Relaxed crystal structures

PrNi5P2 (Immm), relaxed in r2SCAN:
{"group": "Immm", "cell": {"a": 3.727, "b": 6.395, "c": 8.947}, "sites": [["Pr", "2a", 0, 0, 0], ["Ni", "2d", 0.5, 0, 0.5], ["Ni", "8l", 0, 0.1877, 0.3427], ["P", "4j", 0.5, 0, 0.2602]]}

Ni4SiP7 (R3), relaxed in r2SCAN:
{"group": "R3", "cell": {"a": 7.75, "c": 9.376}, "sites": [["Ni", "3a", 0, 0, 0], ["Ni", "9b", 0.1689, 0.3374, 0.3325], ["Si", "3a", 0, 0, 0.3822], ["P", "3a", 0, 0, 0.6197], ["P", "9b", 0.9106, 0.3198, 0.2045], ["P", "9b", 0.0893, 0.6783, 0.796]]}

Ni4SiP6S (R3), relaxed in r2SCAN:
{"group": "R3", "cell": {"a": 7.744, "c": 9.391}, "sites": [["Ni", "3a", 0, 0, 0], ["Ni", "9b", 0.1676, 0.334, 0.3348], ["Si", "3a", 0, 0, 0.386], ["S", "3a", 0, 0, 0.6194], ["P", "9b", 0.9106, 0.3179, 0.2068], ["P", "9b", 0.0908, 0.6776, 0.7959]]}

MgNiP (F-43m), relaxed in r2SCAN:
{"group": "F-43m", "cell": {"a": 5.561}, "sites": [["Mg", "4a", 0, 0, 0], ["Ni", "4c", 0.25, 0.25, 0.25], ["P", "4b", 0.5, 0.5, 0.5]]}

NiBeP (Pnma), relaxed in r2SCAN:
{"group": "Pnma", "cell": {"a": 5.198, "b": 3.653, "c": 7.315}, "sites": [["Be", "4c", 0.8171, 0.25, 0.0973], ["Ni", "4c", 1.0191, 0.25, 0.6182], ["P", "4c", 0.2286, 0.25, 0.113]]}

NiBeP (Pnma), relaxed in r2SCAN:
{"group": "Pnma", "cell": {"a": 6.204, "b": 3.786, "c": 5.666}, "sites": [["Ni", "4c", 0.894, 0.25, 0.0655], ["Be", "4c", 1.0651, 0.25, 0.6825], ["P", "4c", 0.2708, 0.25, 0.0576]]}

Ni2Be2P (P-3m1), relaxed in r2SCAN:
{"group": "P-3m1", "cell": {"a": 3.666, "c": 4.547}, "sites": [["P", "1a", 0, 0, 0], ["Ni", "2d", "1/3", "2/3", 0.1455], ["Be", "2d", "1/3", "2/3", 0.6288]]}

Ni2Be2P (P3m1), relaxed in r2SCAN:
{"group": "P3m1", "cell": {"a": 3.647, "c": 4.448}, "sites": [["Be", "1a", 0, 0, 0], ["Ni", "1b", "1/3", "2/3", 0.1186], ["Ni", "1c", "2/3", "1/3", 0.8126], ["P", "1b", "1/3", "2/3", 0.6084], ["Be", "1c", "2/3", "1/3", 0.3199]]}

Ni3Be3P (R3m), relaxed in r2SCAN:
{"group": "R3m", "cell": {"a": 3.656, "c": 17.733}, "sites": [["Be", "3a", 0, 0, 0.1267], ["Ni", "3a", 0, 0, 0.2514], ["P", "3a", 0, 0, 0.3739], ["Ni", "3a", 0, 0, 0.5046], ["Be", "3a", 0, 0, 0.6318], ["Ni", "3a", 0, 0, 0.7558], ["Be", "3a", 0, 0, 0.8837]]}

Ni4Be4P (R3m), relaxed in r2SCAN:
{"group": "R3m", "cell": {"a": 3.648, "c": 22.379}, "sites": [["Be", "3a", 0, 0, 0.1], ["Ni", "3a", 0, 0, 0.2004], ["Be", "3a", 0, 0, 0.3018], ["Ni", "3a", 0, 0, 0.4004], ["Be", "3a", 0, 0, 0.5002], ["Ni", "3a", 0, 0, 0.5977], ["P", "3a", 0, 0, 0.6946], ["Ni", "3a", 0, 0, 0.7989], ["Be", "3a", 0, 0, 0.9012]]}

Ni4Be4P (R3m), relaxed in PBEsol:
{"group": "R3m", "cell": {"a": 3.64, "c": 22.319}, "sites": [["Be", "3a", 0, 0, 0.1], ["Ni", "3a", 0, 0, 0.2009], ["Be", "3a", 0, 0, 0.3023], ["Ni", "3a", 0, 0, 0.4008], ["Be", "3a", 0, 0, 0.5006], ["Ni", "3a", 0, 0, 0.5982], ["P", "3a", 0, 0, 0.6952], ["Ni", "3a", 0, 0, 0.7994], ["Be", "3a", 0, 0, 0.902]]}

TiNiP (Pnma), relaxed in r2SCAN:
{"group": "Pnma", "cell": {"a": 6.039, "b": 3.554, "c": 6.879}, "sites": [["Ti", "4c", 0.0249, 0.25, 0.6756], ["Ni", "4c", 0.1474, 0.25, 0.0641], ["P", "4c", 0.7701, 0.25, 0.122]]}

Ni2Be2P (P3m1), relaxed in r2SCAN:
{"group": "P3m1", "cell": {"a": 3.64, "c": 8.912}, "sites": [["P", "1b", "1/3", "2/3", 0.078], ["Ni", "1c", "2/3", "1/3", 0.1667], ["Be", "1a", 0, 0, 0.2511], ["P", "1c", "2/3", "1/3", 0.4109], ["Ni", "1a", 0, 0, 0.5051], ["Be", "1b", "1/3", "2/3", 0.582], ["Ni", "1c", "2/3", "1/3", 0.6689], ["Be", "1a", 0, 0, 0.7619], ["Ni", "1b", "1/3", "2/3", 0.8305], ["Be", "1c", "2/3", "1/3", 0.9234]]}

Ni2Be2P (I4mm), relaxed in r2SCAN:
{"group": "I4mm", "cell": {"a": 2.871, "c": 11.693}, "sites": [["Be", "2a", 0, 0, 0], ["P", "2a", 0, 0, 0.2067], ["Ni", "2a", 0, 0, 0.3984], ["Ni", "2a", 0, 0, 0.6163], ["Be", "2a", 0, 0, 0.8139]]}
